Relaxed surfaces of Sc2SbSe (Pmmn)

Miller indices refer to the conventional cell with roughly a = 4.0 Å, b = 6.7 Å, c = 6.9 Å. A slab's termination, or an adsorbate's site, needn't be the most stable one. Unless it was free, the lattice is the bulk crystal's, which may come from another functional.

A (012) slab (8 Sb, 16 Sc and 8 Se atoms), relaxed in r2SCAN:
32
Lattice="4.016 0 0 0 15.0439 0 0 0 27.4402" pbc="T T F"
Sc 1.004 1.885 7.744
Sb 1.004 14.372 8.684
Se 3.012 7.021 8.859
Sb 3.012 3.099 9.244
Sc 1.004 5.215 9.165
Se 1.004 10.619 9.419
Sc 3.012 12.376 9.36
Sc 1.004 8.082 10.455
Sc 3.012 0.429 10.631
Se 3.012 13.004 11.937
Sb 1.004 5.488 11.967
Sc 1.004 10.99 12.148
Sc 3.012 3.395 12.26
Se 1.004 1.439 12.397
Sb 3.012 8.914 12.418
Sc 1.004 13.995 13.578
Sc 3.012 6.343 13.862
Se 3.012 3.856 15.043
Sb 1.004 11.424 15.022
Sc 1.004 1.899 15.181
Sc 3.012 9.349 15.292
Se 1.004 7.334 15.504
Sb 3.012 14.85 15.473
Sc 1.004 4.865 16.809
Sc 3.012 12.256 16.986
Se 3.012 9.719 18.021
Sc 1.004 7.963 18.08
Sb 1.004 2.196 18.196
Sc 3.012 0.079 18.276
Se 1.004 13.317 18.581
Sb 3.012 5.967 18.756
Sc 3.012 3.41 19.696
